Relaxed structures: amorphous SiO2/HfO2 with an oxide layer of 75% B and 25% Mg

Each slab has the added oxide between SiO2 below and HfO2 above. Learned potentials melted, quenched and relaxed it. DFT then relaxed only its middle, for up to 12 steps.

A slab (B6Hf24Mg2O107Si24), relaxed in r2SCAN:
163
Lattice="10.5 0 0 0 10.5 0 0 0 29" pbc="T T F"
O 4.816 9.271 5.463
O 5.303 1.534 5.589
O 2.946 6.941 5.686
O 7.318 10.379 5.674
O 1.127 8.597 5.777
O 5.71 4.229 5.89
Si 5.718 0.02 6.037
O 1.994 0.681 6.106
O 5.503 6.865 6.171
Si 4.252 7.87 6.179
O 0.053 6.23 6.253
O 3.381 3.003 6.437
O 7.854 5.862 6.389
Si 1.434 7.113 6.372
O 9.991 10.393 6.38
O 0.699 2.908 6.547
Si 5.011 2.874 6.471
Si 1.025 9.971 6.605
Si 8.499 0.38 6.686
O 8.59 2.023 6.664
Si 6.28 5.552 6.677
Si 2.096 2.129 6.862
Si 9.253 5.872 7.221
Si 9.8 2.844 7.394
O 3.852 8.416 7.646
O 5.594 0.103 7.66
O 9.397 4.352 7.76
O 5.571 2.79 8.016
O 1.685 7.072 7.991
O 1.512 9.627 8.136
O 8.112 10.235 8.129
O 6.005 5.307 8.278
O 2.183 1.842 8.467
O 9.069 6.907 8.485
Si 2.499 8.381 8.527
O 10.091 1.973 8.73
Si 6.66 10.375 8.842
Si 5.738 3.947 9.155
O 6.239 8.924 9.429
Si 0.986 1.805 9.538
O 6.633 0.953 10.041
O 7.032 3.516 10.054
O 4.467 4.11 10.145
Si 9.36 7.134 10.095
O 2.721 8.235 10.126
O 0.174 8.052 10.217
O 1.2 0.463 10.398
O 1.066 3.022 10.592
O 8.204 8.008 10.822
Si 6.618 8.29 10.85
Si 6.87 2.213 11.033
O 9.662 5.816 11.051
O 5.915 6.877 11.191
Si 1.475 7.986 11.165
Si 4.456 3.778 11.749
Si 1.883 0.165 11.828
O 3.498 10.421 11.751
O 1.519 6.548 11.911
O 8.125 1.859 12
O 5.568 2.599 11.951
O 6.053 9.369 11.964
Si 1.479 2.994 12.152
O 3.053 3.22 12.274
O 1.357 9.196 12.253
Si 0.172 5.726 12.353
O 4.611 5.142 12.593
Si 4.534 9.462 12.587
Si 5.237 6.622 12.656
O 1.344 1.437 12.756
O 0.588 4.196 12.794
O 4.158 7.869 12.811
B 8.215 2.168 13.341
O 10.005 6.433 13.646
O 7.743 3.238 13.925
O 6.32 6.6 13.854
O 4.554 10.23 13.999
O 8.843 1.121 14.204
B 9.91 7.484 14.58
O 6.635 0.478 14.675
O 0.18 8.551 14.703
B 7.959 0.285 14.904
B 5.578 10.085 14.884
Mg 10.409 10.369 15.286
Hf 7.264 5.757 15.362
O 8.796 7.263 15.433
Mg 7.343 2.865 15.775
O 5.558 9.123 15.797
O 8.536 9.97 15.802
O 6.01 4.355 16.014
O 8.76 4.412 16.108
O 0.331 3.18 16.455
B 10.037 4.299 16.543
O 6.912 6.865 17.031
O 0.419 0.155 17.207
O 6.491 1.889 17.217
Hf 8.4 8.389 17.175
O 0.168 5.302 17.312
O 3.416 2.512 17.423
O 3.26 7.772 17.436
O 3.441 5.002 17.48
O 3.353 10.286 17.535
O 10.375 8.059 17.606
Hf 4.937 8.991 17.687
Hf 5.138 3.593 17.755
Hf 1.815 3.781 17.758
Hf 1.664 9.017 17.879
O 6.934 9.577 17.945
O 7.122 4.229 18.376
O 8.728 2.466 18.812
Hf 6.862 0.883 18.911
B 8.31 3.766 18.853
Hf 10.39 1.044 18.96
Hf 3.417 1.183 19.004
Hf 6.801 6.224 19.034
Hf 3.393 6.368 18.967
Hf 10.44 6.468 19.004
O 8.513 7.316 19.031
O 1.521 2.308 19.099
O 5.214 7.467 19.063
O 5.16 2.234 19.313
O 1.648 7.544 19.329
O 1.663 5.016 19.434
O 5.055 4.989 19.443
O 5.064 10.25 19.424
O 8.988 4.791 19.499
O 1.588 10.256 19.493
O 8.764 10.438 19.451
O 3.421 0.917 21.125
O 6.917 0.913 21.126
O 10.422 0.912 21.131
O 3.423 6.167 21.133
O 6.919 6.163 21.136
O 10.418 6.162 21.135
O 3.416 3.64 21.327
O 6.918 3.639 21.327
O 10.422 3.636 21.326
O 3.417 8.891 21.33
O 6.92 8.886 21.325
O 10.419 8.887 21.322
Hf 1.669 4.751 21.62
Hf 5.168 4.753 21.62
Hf 8.671 4.753 21.618
Hf 1.668 10.003 21.612
Hf 5.17 10.001 21.613
Hf 8.668 10.002 21.612
Hf 3.418 2.164 22.712
Hf 6.917 2.165 22.71
Hf 10.419 2.166 22.713
Hf 3.418 7.417 22.717
Hf 6.92 7.415 22.717
Hf 10.419 7.419 22.714
O 1.676 0.871 23.085
O 5.17 0.871 23.084
O 8.662 0.874 23.082
O 1.667 3.311 23.145
O 5.165 3.311 23.141
O 8.67 3.313 23.138
O 1.675 6.123 23.089
O 5.169 6.12 23.095
O 8.671 6.122 23.091
O 1.664 8.564 23.139
O 5.17 8.56 23.138
O 8.67 8.564 23.138

A slab (B6Hf24Mg2O107Si24), relaxed in r2SCAN:
163
Lattice="10.5 0 0 0 10.5 0 0 0 28" pbc="T T F"
O 3.835 1.949 5.073
O 5.42 7.312 5.071
O 7.179 9.641 5.233
O 4.566 9.791 5.155
O 4.214 4.76 5.319
O 2.009 0.063 5.506
O 2.869 7.014 5.61
O 0.617 8.298 5.563
Si 5.799 8.831 5.638
O 9.753 10.49 5.564
Si 3.579 0.453 5.716
O 0.619 5.64 5.699
Si 4.319 6.324 5.815
O 7.817 1.751 5.922
Si 3.627 3.347 5.918
Si 8.202 0.136 6.045
O 2.006 3.444 6.096
Si 0.658 9.84 6.061
O 9.778 3.491 6.206
Si 1.352 7.005 6.159
Si 0.667 4.243 6.529
Si 8.435 2.931 6.907
O 5.976 8.555 7.231
O 3.978 0.544 7.294
O 4.425 3.103 7.314
O 7.401 4.099 7.429
O 4.625 6.351 7.417
O 8.092 10.269 7.639
O 0.725 9.852 7.67
O 1.272 7.04 7.792
O 0.771 4.534 8.127
Si 4.677 1.736 8.152
Si 5.634 7.336 8.243
O 8.822 2.155 8.273
O 6.238 1.427 8.476
Si 7.788 0.97 8.688
O 6.863 6.361 8.693
Si 7.203 4.792 8.883
Si 1.32 5.841 8.917
Si 0.892 9.701 9.265
O 4.936 8.183 9.427
O 3.779 1.756 9.536
O 2.784 5.749 9.646
O 2.44 9.329 9.62
O 6.066 3.97 9.681
O 8.536 4.737 9.785
O 10.448 8.513 9.818
O 0.302 0.499 10.098
O 0.315 5.938 10.141
O 8.087 0.511 10.18
Si 3.813 8.877 10.371
Si 9.413 5.582 10.84
Si 9.46 0.527 11.062
Si 3.955 1.342 11.109
O 4.319 10.235 11.128
Si 3.366 6.013 11.152
O 8.765 7.05 11.166
Si 5.68 3.828 11.256
Si 9.888 8.206 11.313
O 3.577 7.624 11.39
O 4.653 5.082 11.48
O 5.131 2.342 11.586
O 9.403 9.632 11.914
O 9.357 1.791 12.036
O 2.778 1.645 12.211
O 6.967 3.865 12.202
O 9.721 4.775 12.198
O 0.578 7.624 12.235
O 2.303 5.663 12.31
Hf 8.631 3.322 13.008
Si 1.455 6.699 13.184
O 7.449 6.168 13.619
Si 2.516 2.052 13.792
O 0.946 1.556 14.098
O 2.34 7.775 14.052
O 2.616 3.608 14.213
B 8.618 6.394 14.155
O 9.351 7.527 14.202
O 0.78 9.623 14.24
O 0.97 5.748 14.416
B 0.284 0.442 14.471
B 1.969 8.998 14.554
Mg 6.018 6.642 14.691
O 3.496 1.292 14.829
O 9.469 0.37 14.908
O 8.39 2.743 14.865
O 9.192 5.279 14.934
B 0.032 5.224 15.242
O 5.348 8.424 15.317
O 4.303 5.905 15.427
O 2.806 9.428 15.5
Hf 9.38 8.909 15.619
B 6.43 9.018 15.899
Hf 2.659 4.533 15.987
O 7.533 8.194 16.054
O 6.546 5.521 16.346
Mg 8.11 4.233 16.359
O 0.481 4.608 16.356
O 6.468 10.31 16.406
Hf 8.187 1.402 16.451
Hf 3.648 7.782 16.474
O 1.074 0.266 16.694
Hf 2.988 0.755 16.665
B 5.099 5.534 16.672
O 6.761 2.77 16.779
O 2.227 2.776 16.927
O 2.208 6.444 16.912
O 0.083 8.154 16.875
O 4.445 4.331 17.162
O 9.025 10.231 17.413
O 9.354 2.668 17.457
O 5.006 6.698 17.581
O 3.931 9.41 17.674
O 9.018 6.137 17.852
O 4.388 1.395 18.029
Hf 0.643 2.989 18.219
Hf 0.501 6.555 18.201
Hf 7.069 6.553 18.168
Hf 5.608 3.002 18.334
Hf 0.291 9.958 18.305
Hf 5.651 10.168 18.433
O 6.758 8.449 18.837
O 1.286 1.222 18.927
O 6.796 1.285 18.881
O 6.727 4.718 18.892
O 1.287 4.774 18.864
O 1.321 8.29 18.925
O 0.212 3.042 20.514
O 5.457 3.058 20.513
O 0.216 6.545 20.515
O 5.461 6.548 20.513
O 5.459 10.046 20.506
O 0.209 10.051 20.508
O 2.736 3.052 20.712
O 7.986 3.052 20.707
O 2.739 6.549 20.709
O 7.991 6.546 20.702
O 7.983 10.047 20.712
O 2.736 10.051 20.701
Hf 1.621 1.3 20.994
Hf 6.873 1.3 20.994
Hf 1.623 4.8 21
Hf 6.87 4.8 20.997
Hf 1.623 8.3 20.992
Hf 6.872 8.295 20.994
Hf 9.457 3.047 22.096
Hf 4.207 3.051 22.098
Hf 9.456 6.546 22.095
Hf 4.208 6.55 22.098
Hf 4.207 10.049 22.089
Hf 9.459 10.047 22.093
O 0.25 1.295 22.468
O 3.06 1.298 22.52
O 5.499 1.301 22.461
O 8.31 1.3 22.521
O 0.25 4.795 22.47
O 3.059 4.803 22.529
O 5.501 4.803 22.472
O 8.309 4.8 22.524
O 0.25 8.302 22.462
O 3.06 8.304 22.519
O 5.501 8.3 22.465
O 8.31 8.293 22.521

A slab (B6Hf24Mg2O107Si24), relaxed in r2SCAN:
163
Lattice="10.5 0 0 0 10.5 0 0 0 29" pbc="T T F"
O 3.696 0.195 5.485
O 1.957 2.213 5.522
O 0.95 10.071 5.571
O 6.264 9.827 5.685
Si 2.177 0.62 5.945
O 9.173 5.46 5.948
O 7.103 7.134 5.858
O 8.821 9.131 5.868
O 6.562 4.452 5.953
O 1.336 4.87 6.039
O 0.394 7.495 6.199
Si 5.102 0.3 6.341
O 3.919 3.954 6.297
Si 7.304 8.705 6.313
Si 2.313 3.588 6.389
Si 7.601 5.665 6.395
Si 10.387 9.056 6.356
O 5.554 1.892 6.461
Si 0.138 5.901 6.549
Si 5.445 3.518 6.755
O 2.238 0.575 7.553
O 4.855 10.169 7.825
O 2.057 3.175 7.936
O 6.982 8.707 7.926
O 10.259 9.547 7.898
O 7.612 5.646 8.017
O 0.058 5.784 8.164
O 5.776 3.847 8.345
Si 1.889 1.726 8.621
O 4.657 7.613 8.73
Si 5.565 8.991 8.691
O 0.335 1.472 9.017
Si 6.919 4.729 9.149
O 2.901 5.762 9.075
Si 10.296 10.442 9.227
Si 1.258 5.722 9.394
Si 4.303 6.39 9.741
O 8.712 10.471 9.675
O 2.805 1.569 9.932
O 5.726 5.598 9.956
O 6.105 9.569 10.093
O 7.952 4.126 10.187
O 0.92 6.995 10.298
O 6.838 1.619 10.361
O 0.613 9.775 10.414
Si 7.331 0.079 10.485
O 1.097 4.485 10.473
O 3.924 6.903 11.236
B 6.026 2.083 11.35
Si 3.27 1.772 11.465
O 4.839 1.497 11.581
Hf 0.243 8.275 11.558
Si 7.931 3.904 11.818
O 3.058 3.337 11.857
Si 1.731 4.274 11.969
O 8.865 8.107 12.038
O 9.001 2.735 12.127
O 6.447 3.132 12.148
O 7.497 10.319 12.072
O 2.548 0.79 12.498
B 10.229 2.442 12.606
O 8.01 5.22 12.648
O 2.245 5.637 12.736
O 0.65 3.448 12.842
Si 3.755 6.351 12.758
O 0.005 1.125 12.857
Si 7.779 8.95 12.876
O 6.393 8.028 13.04
O 1.134 9.136 13.042
O 4.886 5.328 13.236
Si 1.288 0.219 13.319
Mg 6.697 5.997 13.752
O 3.912 7.639 13.778
Mg 5.317 3.546 13.911
O 4.904 10.091 14.124
Si 5.231 8.516 14.19
O 8.246 9.349 14.35
O 4.754 1.918 14.614
O 1.385 0.311 14.921
B 5.199 0.722 14.892
O 6.592 4.455 15.15
O 6.081 8.195 15.525
O 9.07 4.255 15.928
O 6.079 0.525 16.018
Hf 7.525 9.614 16.169
O 9.438 0.106 16.307
Si 0.572 0.179 16.295
Si 7.503 4.345 16.442
O 9.007 7.042 16.389
O 0.449 5.595 16.575
B 10.143 4.442 16.748
B 10.238 6.76 16.917
O 0.767 1.626 17.055
B 7.869 6.947 17.211
O 7.298 5.732 17.361
O 1.311 9.725 17.362
O 7.345 3.177 17.605
O 3.55 5.063 17.566
O 7.466 8.15 17.723
O 10.337 3.668 17.823
O 3.747 7.85 17.789
O 3.948 0.016 17.888
O 0.367 7.473 17.851
O 3.914 2.436 18.034
Hf 2.366 6.54 17.998
O 7.596 0.299 18.09
Hf 9.283 1.622 18.062
Hf 5.591 1.216 18.19
Hf 2.3 1.103 18.401
O 10.145 0.282 19.068
Hf 3.754 4.048 19.22
Hf 0.506 9.016 19.336
Hf 3.957 8.999 19.349
O 1.924 5.125 19.444
O 9.005 5.214 19.549
O 5.514 4.929 19.558
Hf 7.266 9.097 19.604
O 5.626 10.279 19.588
Hf 7.25 4.155 19.66
O 5.93 2.409 19.808
O 1.992 2.566 19.808
O 9.097 2.621 19.844
Hf 0.173 4.262 19.805
O 2.156 7.671 19.799
O 2.216 10.149 19.77
O 5.73 7.854 19.901
O 9.152 8.304 19.916
O 0.381 0.751 21.489
O 3.878 0.752 21.488
O 7.382 0.752 21.488
O 0.382 6.001 21.487
O 3.885 6.002 21.488
O 7.387 6.002 21.485
O 0.385 3.279 21.686
O 3.886 3.279 21.688
O 7.388 3.28 21.685
O 0.385 8.529 21.682
O 3.885 8.531 21.682
O 7.384 8.53 21.68
Hf 2.134 2.167 21.974
Hf 5.638 2.169 21.973
Hf 9.135 2.167 21.974
Hf 2.135 7.418 21.97
Hf 5.634 7.418 21.968
Hf 9.135 7.417 21.967
Hf 0.385 4.753 23.074
Hf 3.886 4.753 23.075
Hf 7.388 4.757 23.072
Hf 0.383 10.004 23.073
Hf 3.884 10.005 23.073
Hf 7.383 10.002 23.072
O 2.132 0.799 23.447
O 5.632 0.8 23.444
O 9.133 0.8 23.449
O 2.136 6.049 23.443
O 5.638 6.05 23.442
O 9.135 6.053 23.445
O 2.135 3.607 23.502
O 5.639 3.61 23.499
O 9.136 3.61 23.499
O 2.134 8.858 23.495
O 5.635 8.858 23.495
O 9.132 8.859 23.492

A slab (B6Hf24Mg2O107Si24), relaxed in r2SCAN:
163
Lattice="10.5 0 0 0 10.5 0 0 0 29" pbc="T T F"
O 8.274 3.358 5.486
O 6.327 1.685 5.568
O 5.627 4.313 5.802
O 10.084 5.055 5.896
O 4.597 10.316 5.928
O 1.891 0.118 6.027
Si 6.782 3.162 6.058
O 0.167 2.249 6.201
Si 9.652 3.538 6.342
O 1.067 7.062 6.348
O 9.786 10.264 6.327
O 9.02 7.674 6.368
O 7.184 9.766 6.43
Si 5.993 0.391 6.496
O 3.303 5.57 6.643
O 3.271 8.268 6.568
Si 3.222 9.884 6.648
Si 0.534 0.724 6.73
Si 10.114 6.482 6.706
Si 8.67 9.215 6.858
Si 4.653 4.762 7.067
Si 2.508 6.942 7.06
O 6.888 3.154 7.687
O 4.352 3.371 7.904
O 9.363 3.619 7.926
O 5.704 0.952 8.02
O 5.41 5.811 8.033
O 3.261 10.345 8.2
O 9.987 6.098 8.298
O 0.81 0.624 8.36
Si 5.638 2.513 8.493
O 8.748 9.251 8.48
O 2.224 7.022 8.653
Si 9.175 4.836 8.964
O 6.569 7.898 8.978
Si 2.168 0.381 9.25
O 7.698 5.417 9.228
Si 6.348 6.304 9.233
Si 7.769 8.759 9.706
O 2.51 1.848 9.917
O 5.839 2.713 10.045
O 1.536 5.14 10.235
Si 1.913 6.713 10.196
O 9.636 4.168 10.356
O 0.642 7.643 10.497
O 2.023 9.859 10.478
O 7.103 9.931 10.613
O 5.767 6.064 10.731
O 8.58 7.712 10.682
O 4.489 10.112 11.146
Si 0.405 4.577 11.243
Si 2.491 2.412 11.45
O 2.904 6.82 11.521
Si 9.933 7.401 11.514
Si 5.502 2.741 11.617
O 3.914 3.146 11.742
Si 2.998 10.158 11.741
O 1.129 3.245 11.849
Si 5.998 10.235 11.811
O 10.269 5.861 12.122
O 6.019 1.343 12.229
Si 6.153 5.587 12.234
O 6.29 3.976 12.315
O 2.541 1.092 12.388
O 9.995 8.476 12.698
O 2.709 9.158 12.935
Si 3.202 6.239 13.018
O 6.117 9.267 13.043
O 4.837 6.106 13.118
O 7.31 6.331 13.051
O 2.39 4.924 13.485
Mg 5.925 7.706 14.04
Si 10.119 9.014 14.201
B 2.396 9.565 14.207
O 3.005 7.226 14.33
O 8.949 10.116 14.439
O 1.083 9.579 14.586
Mg 8.381 6.394 14.671
O 9.831 7.702 15.119
O 3.382 9.992 15.052
Hf 1.996 4.137 15.302
B 8.855 0.549 15.44
O 2.247 2.125 15.521
O 10.481 3.521 15.579
B 2.74 6.915 15.632
O 5.165 2.412 15.652
O 6.866 7.143 15.665
O 7.671 1.147 15.788
O 3.916 4.46 15.863
O 1.618 6.162 15.965
O 9.973 0.841 16.149
Hf 3.732 1.006 16.203
B 4.94 3.665 16.172
O 9.141 5.41 16.2
B 9.496 4.112 16.302
O 3.666 7.312 16.543
Hf 0.02 7.258 17.021
Hf 0.693 1.899 17.208
O 5.86 3.965 17.196
Hf 6.91 2.067 17.328
O 1.318 8.639 17.34
O 8.919 3.33 17.359
O 1.701 3.72 17.433
O 5.696 9.118 17.365
Hf 6.893 7.571 17.543
O 8.84 8.38 17.604
O 2.376 0.779 17.701
B 3.76 6.828 17.818
O 5.09 1.213 17.886
O 5.046 6.587 18.283
O 10.477 5.881 18.552
O 2.711 6.471 18.58
O 0.073 0.635 18.75
O 7.507 0.723 18.671
O 7.407 5.93 18.783
Hf 1.757 9.735 18.914
Hf 5.531 10.085 19.017
Hf 8.941 4.634 19.066
Hf 1.824 4.764 19.075
Hf 5.574 4.774 19.087
Hf 8.982 9.844 19.064
O 7.136 3.455 19.48
O 3.735 3.927 19.485
O 3.685 9.217 19.453
O 0.154 3.536 19.6
O 0.12 8.712 19.642
O 7.133 8.797 19.564
O 1.919 4.752 21.193
O 5.42 4.756 21.194
O 8.911 4.756 21.195
O 1.919 10 21.188
O 5.42 10.004 21.19
O 8.91 10.005 21.189
O 1.922 2.225 21.384
O 5.424 2.227 21.389
O 8.921 2.229 21.387
O 1.921 7.474 21.386
O 5.421 7.477 21.39
O 8.92 7.477 21.387
Hf 0.172 3.34 21.675
Hf 3.672 3.341 21.675
Hf 7.171 3.345 21.678
Hf 0.172 8.589 21.671
Hf 3.673 8.59 21.672
Hf 7.171 8.594 21.675
Hf 1.922 0.753 22.771
Hf 5.423 0.754 22.775
Hf 8.92 0.755 22.773
Hf 1.922 6.004 22.776
Hf 5.422 6.005 22.779
Hf 8.92 6.006 22.778
O 0.17 4.71 23.146
O 3.671 4.71 23.148
O 0.169 9.959 23.141
O 3.671 9.959 23.143
O 0.173 1.9 23.2
O 3.671 1.9 23.201
O 7.173 1.902 23.201
O 7.169 4.712 23.157
O 0.172 7.152 23.201
O 3.671 7.152 23.203
O 7.173 7.153 23.204
O 7.17 9.961 23.151

A slab (B6Hf24Mg2O107Si24), relaxed in r2SCAN:
163
Lattice="10.5 0 0 0 10.5 0 0 0 29" pbc="T T F"
O 10.432 10.447 5.344
O 2.629 0.649 5.445
O 0.204 5.222 5.442
O 7.85 9.579 5.468
O 0.784 2.546 5.623
O 2.8 4.302 5.562
O 8.093 5.905 5.633
O 5.471 4.987 5.674
O 6.049 7.687 5.827
O 9.876 7.841 5.796
O 5.212 10.276 5.841
Si 1.084 0.961 5.926
Si 1.238 4.073 6.023
Si 9.383 9.387 6.037
Si 6.55 6.152 6.14
Si 9.622 6.257 6.143
O 4.524 2.376 6.157
Si 6.425 9.243 6.225
Si 4.026 0.804 6.314
Si 4.257 4.004 6.257
O 1.032 0.646 7.513
O 1.184 4.244 7.635
O 9.28 9.691 7.643
O 6.723 6.075 7.735
O 3.598 0.367 7.847
O 4.113 4.438 7.814
O 9.85 6.064 7.761
O 6.734 9.429 7.827
Si 2.177 0.593 8.636
Si 8.024 10.09 8.591
O 7.815 1.216 8.681
Si 0.467 5.274 8.655
O 5.628 2.714 8.961
O 1.519 6.54 8.995
Si 4.648 3.971 9.247
Si 6.537 6.236 9.317
O 1.961 9.511 9.255
O 5.758 7.612 9.639
O 1.808 1.739 9.694
Si 7.013 2.236 9.702
O 8.021 3.478 9.825
Si 1.735 7.966 9.809
O 5.529 5.12 9.928
O 10.312 4.656 9.961
O 8.55 9.599 10.034
O 7.964 6.058 10.086
O 3.387 3.717 10.238
Si 8.783 4.702 10.509
O 3.176 7.642 10.586
O 0.281 8.038 10.609
O 3.97 1.234 10.817
Si 2.788 2.348 10.837
Si 4.758 7.852 10.899
Si 9.575 9.008 11.152
O 6.665 1.781 11.252
O 5.069 9.398 11.315
Si 4.124 0.045 11.896
O 10.437 10.144 11.97
O 8.894 4.57 12.102
O 5.368 6.981 12.14
O 8.482 8.318 12.137
O 2.68 9.954 12.239
O 2.109 2.449 12.286
Si 5.819 2.209 12.609
O 5.046 3.574 12.558
Mg 4.303 5.406 12.944
Si 1.214 9.849 12.949
B 9.101 5.58 13.029
O 4.931 0.829 13.092
O 10.334 6.091 13.225
O 2.516 6.045 13.303
Hf 7.096 7.699 13.319
O 1.109 8.373 13.537
O 7.954 6.009 13.65
Si 1.734 2.13 13.848
Si 1.206 6.756 13.81
O 1.283 0.551 14.04
O 6.807 1.991 13.961
O 0.435 2.981 14.257
O 5.576 8.884 14.378
O 5.002 6.613 14.72
O 2.983 2.383 14.852
B 7.137 3.002 14.873
O 8.167 8.441 14.941
Mg 5.893 0.287 15.03
O 6.323 4.072 14.977
B 4.744 7.961 14.963
O 1.1 6.78 15.474
O 8.192 2.807 15.671
O 9.803 5.281 15.925
O 3.782 8.346 15.857
Hf 10.07 3.313 15.968
B 8.013 7.926 16.142
Hf 5.713 5.407 16.229
B 0.247 6.161 16.307
O 7.015 6.999 16.48
O 4.544 0.738 16.634
O 7.081 0.211 16.727
O 10.214 1.286 16.847
Hf 3.259 2.466 16.817
O 1.486 3.574 16.761
B 0.752 0.39 16.89
O 4.099 4.331 16.885
O 2.054 0.719 17.035
O 0.36 9.575 16.972
O 8.623 8.322 17.343
Hf 3.419 9.594 17.301
O 6.608 4.231 17.719
O 0.453 6.392 17.707
Hf 8.814 10.458 17.752
O 9.784 3.78 18.193
O 5.281 6.306 18.225
Hf 5.964 0.702 18.39
Hf 1.206 4.455 18.516
Hf 6.83 7.532 18.543
O 4.925 9.427 18.484
O 4.94 2.421 18.625
Hf 0.433 8.295 18.61
O 7.904 1.697 18.765
Hf 7.996 3.713 18.915
Hf 4.612 4.453 18.878
O 2.198 9.148 18.933
O 2.551 2.946 18.967
O 2.751 5.673 19.038
O 7.291 9.584 19.069
O 8.04 6.041 19.251
O 9.761 9.618 19.365
O 6.241 4.387 20.523
O 6.329 7.672 20.549
O 1.017 4.351 20.631
O 0.969 7.575 20.623
O 1.18 0.73 20.821
O 6.383 0.801 20.827
O 3.649 4.304 20.829
O 3.572 7.766 20.77
O 3.589 0.648 20.915
Hf 2.749 2.512 21.057
O 8.844 4.005 21.119
Hf 2.542 5.967 21.076
Hf 2.46 9.463 21.14
Hf 7.575 9.461 21.063
Hf 7.785 5.831 21.246
O 8.82 7.857 21.29
O 8.895 0.372 21.715
Hf 7.696 2.31 22.205
Hf 5.059 7.739 22.184
Hf 10.423 4.19 22.303
Hf 5.178 4.44 22.338
Hf 10.481 7.532 22.341
Hf 5.111 0.553 22.437
Hf 0.156 0.853 22.436
O 4.335 2.517 22.507
O 1.419 2.516 22.582
O 1.229 5.942 22.645
O 6.407 6.269 22.62
O 6.354 9.276 22.633
O 3.915 6.057 22.674
O 3.804 9.399 22.746
O 9.289 5.882 22.764
O 0.827 9.427 22.789
O 9.506 2.462 23.145
O 6.867 3.795 23.125
O 6.636 1.243 23.445

A slab (B6Hf24Mg2O107Si24), relaxed in r2SCAN:
163
Lattice="10.5 0 0 0 10.5 0 0 0 29" pbc="T T F"
O 8.019 7.15 5.458
O 6.321 9.27 5.564
O 5.318 6.712 5.71
O 8.17 0.663 5.913
O 4.869 4.063 5.851
Si 6.573 7.713 6.036
O 5.598 1.404 6.085
O 0.346 6.641 6.105
O 3.066 2.214 6.263
Si 6.651 0.181 6.35
O 2.818 5.676 6.357
O 0.367 1.914 6.502
Si 4.449 5.534 6.451
Si 9.285 6.987 6.497
Si 4.62 2.615 6.583
O 8.524 3.012 6.683
Si 9.27 1.555 6.779
O 1.88 10.378 6.829
Si 1.857 1.486 7.06
Si 1.638 6.504 7.107
O 9.398 8.479 7.149
O 8.886 5.684 7.379
O 2.342 7.92 7.427
O 6.735 7.722 7.656
Si 8.494 4.187 7.795
O 6.513 10.289 7.948
O 4.791 5.529 8.046
O 9.37 0.597 8.102
Si 1.972 9.331 8.062
O 4.869 2.918 8.185
Si 9.541 9.507 8.405
O 7.057 4.287 8.495
O 2.27 1.735 8.648
O 1.124 5.967 8.574
O 9.59 3.572 8.823
Si 5.484 4.293 8.84
Si 6.81 8.898 8.766
O 0.569 9.319 8.898
O 3.149 9.835 9.054
O 8.341 8.986 9.363
Si 3.111 0.815 9.737
O 4.713 1.05 10.038
Si 1.45 5.564 10.079
O 5.895 9.095 10.107
Si 9.387 3.992 10.429
O 2.458 4.339 10.523
O 5.44 4.368 10.452
O 2.157 6.934 10.591
O 0.038 5.09 10.739
Si 5.739 0.07 10.827
O 7.182 0.81 10.918
O 8.041 4.818 10.87
O 2.497 0.872 11.225
O 9.241 2.567 11.226
Si 6.625 4.449 11.581
Si 7.963 1.828 11.919
Si 2.614 7.128 12.127
Si 2.487 4.134 12.157
O 6.882 3.006 12.312
O 4.193 7.41 12.407
O 5.127 10.444 12.369
O 6.19 5.6 12.626
O 1.688 8.327 12.638
O 3.613 3.118 12.704
O 1.095 3.487 12.664
O 2.391 5.647 12.77
Hf 3.478 1.119 12.936
O 8.39 0.931 13.196
Si 5.181 6.592 13.426
O 10.261 9.962 13.534
B 0.532 3.607 13.885
Si 1.206 9.265 13.88
B 9.325 0.323 14.011
O 2.264 10.484 13.995
O 5.993 7.744 14.246
Mg 5.723 9.757 14.225
O 10.454 2.507 14.398
O 4.303 5.719 14.476
O 0.544 4.742 14.734
O 4.676 0.889 14.794
O 1.157 8.194 15.099
O 9.116 0.423 15.382
O 9.093 7.114 15.381
O 8.114 3.666 15.572
O 7.004 9.455 15.748
O 6.632 5.517 15.808
Hf 0.363 6.527 15.844
O 3.531 2.683 15.879
B 6.927 4.149 15.931
B 4.205 1.395 15.968
Hf 7.303 7.385 15.976
Hf 9.916 3.248 16.165
Hf 4.459 4.893 16.208
Si 7.948 0.078 16.435
O 5.846 3.482 16.398
B 2.466 3.107 16.674
O 1.416 2.297 16.881
O 7.082 1.224 17.106
O 2.573 4.423 17.103
O 4.221 0.767 17.167
O 10.23 4.979 17.236
O 4.552 6.492 17.373
O 9.538 1.973 17.588
O 0.974 7.146 17.732
O 8.578 9.832 17.8
O 7.704 7.177 17.92
O 0.534 9.941 18.136
B 9.758 9.565 18.459
O 7.64 3.792 18.604
Hf 0.807 1.534 18.762
Hf 7.849 1.88 18.829
Hf 0.956 5.215 18.895
Hf 4.398 0.121 19.037
O 3.09 8.932 19.042
O 5.65 8.933 19.009
Hf 4.454 7.321 19.109
O 1.019 3.376 19.231
Hf 7.887 5.593 19.155
Hf 1.226 8.302 19.341
O 9.641 8.706 19.506
Mg 7.587 8.798 19.489
O 2.639 1.027 19.619
O 6.11 1.098 19.666
O 9.764 6.037 19.723
O 2.493 6.484 19.685
O 9.549 1.127 19.774
O 6.101 6.287 19.771
O 0.879 4.897 21.337
O 4.375 4.899 21.34
O 7.884 4.901 21.339
O 0.874 10.148 21.332
O 4.384 10.149 21.333
O 7.879 10.151 21.332
O 0.883 2.176 21.52
O 4.378 2.177 21.525
O 7.88 2.176 21.525
O 0.88 7.423 21.53
O 4.379 7.425 21.527
O 7.878 7.425 21.528
Hf 2.629 1.059 21.811
Hf 6.129 1.06 21.813
Hf 9.631 1.057 21.812
Hf 2.629 6.306 21.822
Hf 6.128 6.309 21.819
Hf 9.629 6.306 21.822
Hf 0.882 3.641 22.918
Hf 4.378 3.642 22.92
Hf 7.882 3.642 22.918
Hf 0.879 8.892 22.916
Hf 4.38 8.893 22.916
Hf 7.879 8.896 22.917
O 2.629 2.489 23.345
O 6.129 2.495 23.341
O 9.633 2.492 23.339
O 2.625 4.932 23.296
O 6.129 4.935 23.29
O 9.634 4.935 23.296
O 2.631 7.743 23.348
O 6.128 7.746 23.345
O 9.627 7.745 23.345
O 2.627 10.183 23.279
O 6.131 10.188 23.288
O 9.628 10.186 23.287
